Relaxed structures: Ta2WTe3S3

In Ta2WTe3S3, every W atom was replaced by Mo, Sn or Re. Each began in the structure of Ta2WTe3S3, and the atoms and the lattice relaxed within its symmetry.

Ta2WTe3S3 (Cm), relaxed in optPBE-vdW (VASP):
{"group": "Cm", "cell": {"a": 14.371, "b": 3.518, "c": 9.546, "beta": 116.72}, "sites": [["S", "2a", 0.282, 0, 0.3996], ["S", "2a", 0.3741, 0, 0.9575], ["S", "2a", 0.4822, 0.5, 0.7103], ["Ta", "2a", 0.1434, 0.5, 0.2953], ["Ta", "2a", 0.3654, 0, 0.7057], ["Te", "2a", 0.1677, 0.5, 0.0286], ["Te", "2a", 0.1886, 0.5, 0.6272], ["Te", "2a", 0.4899, 0.5, 0.282], ["W", "2a", 0.0066, 0, 0.9938]]}

Ta2MoTe3S3 (Cm), relaxed in rev-vdW-DF2 (VASP):
{"group": "Cm", "cell": {"a": 13.936, "b": 3.469, "c": 9.264, "beta": 114.94}, "sites": [["Mo", "2a", 0.0067, 0, 0.9922], ["S", "2a", 0.2835, 0, 0.3968], ["S", "2a", 0.372, 0, 0.962], ["S", "2a", 0.4845, 0.5, 0.7051], ["Ta", "2a", 0.1438, 0.5, 0.2962], ["Ta", "2a", 0.3653, 0, 0.7062], ["Te", "2a", 0.171, 0.5, 0.0244], ["Te", "2a", 0.1865, 0.5, 0.6312], ["Te", "2a", 0.4867, 0.5, 0.2859]]}

Ta2MoTe3S3 (Cm), relaxed in optPBE-vdW (VASP):
{"group": "Cm", "cell": {"a": 14.345, "b": 3.519, "c": 9.527, "beta": 116.29}, "sites": [["Mo", "2a", 0.0066, 0, 0.9932], ["S", "2a", 0.2822, 0, 0.3991], ["S", "2a", 0.3735, 0, 0.9576], ["S", "2a", 0.4811, 0.5, 0.7087], ["Ta", "2a", 0.1449, 0.5, 0.2967], ["Ta", "2a", 0.3649, 0, 0.7063], ["Te", "2a", 0.1677, 0.5, 0.0282], ["Te", "2a", 0.1885, 0.5, 0.6285], ["Te", "2a", 0.4906, 0.5, 0.2819]]}

Ta2SnTe3S3 (Cm), relaxed in rev-vdW-DF2 (VASP):
{"group": "Cm", "cell": {"a": 14.068, "b": 3.579, "c": 9.265, "beta": 107.01}, "sites": [["S", "2a", 0.0508, 0, 0.3175], ["S", "2a", 0.1448, 0.5, 0.0734], ["S", "2a", 0.1848, 0.5, 0.6251], ["Sn", "2a", 0.0069, 0, 0.0174], ["Ta", "2a", 0.1796, 0.5, 0.3551], ["Ta", "2a", 0.3041, 0, 0.6314], ["Te", "2a", 0.328, 0, 0.9465], ["Te", "2a", 0.3314, 0, 0.3442], ["Te", "2a", 0.4697, 0.5, 0.6895]]}

Ta2SnTe3S3 (Cm), relaxed in optPBE-vdW (VASP):
{"group": "Cm", "cell": {"a": 14.456, "b": 3.638, "c": 9.521, "beta": 108.41}, "sites": [["S", "2a", 0.0529, 0, 0.3148], ["S", "2a", 0.1425, 0.5, 0.0769], ["S", "2a", 0.1889, 0.5, 0.6202], ["Sn", "2a", 0.0065, 0, 0.0165], ["Ta", "2a", 0.178, 0.5, 0.3533], ["Ta", "2a", 0.3057, 0, 0.6333], ["Te", "2a", 0.3276, 0, 0.3493], ["Te", "2a", 0.3297, 0, 0.9428], ["Te", "2a", 0.4683, 0.5, 0.6928]]}

Ta2ReTe3S3 (Cm), unstable to distortion according to a learned potential, relaxed in rev-vdW-DF2 (VASP):
{"group": "Cm", "cell": {"a": 14.081, "b": 3.441, "c": 9.497, "beta": 117.43}, "sites": [["Re", "2a", 0.494, 0.5, 0.0058], ["S", "2a", 0.0124, 0, 0.2814], ["S", "2a", 0.1317, 0.5, 0.0444], ["S", "2a", 0.2113, 0.5, 0.5974], ["Ta", "2a", 0.1357, 0.5, 0.2917], ["Ta", "2a", 0.3547, 0, 0.7061], ["Te", "2a", 0.0134, 0, 0.7254], ["Te", "2a", 0.3166, 0, 0.3775], ["Te", "2a", 0.3302, 0, 0.9704]]}

Ta2ReTe3S3 (Cm), unstable to distortion according to a learned potential, relaxed in optPBE-vdW (VASP):
{"group": "Cm", "cell": {"a": 14.489, "b": 3.49, "c": 9.721, "beta": 118.39}, "sites": [["Re", "2a", 0.0056, 0, 0.994], ["S", "2a", 0.2867, 0, 0.4046], ["S", "2a", 0.3701, 0, 0.9525], ["S", "2a", 0.4845, 0.5, 0.7202], ["Ta", "2a", 0.1459, 0.5, 0.2946], ["Ta", "2a", 0.3645, 0, 0.7087], ["Te", "2a", 0.1663, 0.5, 0.0324], ["Te", "2a", 0.1862, 0.5, 0.6214], ["Te", "2a", 0.4903, 0.5, 0.2717]]}
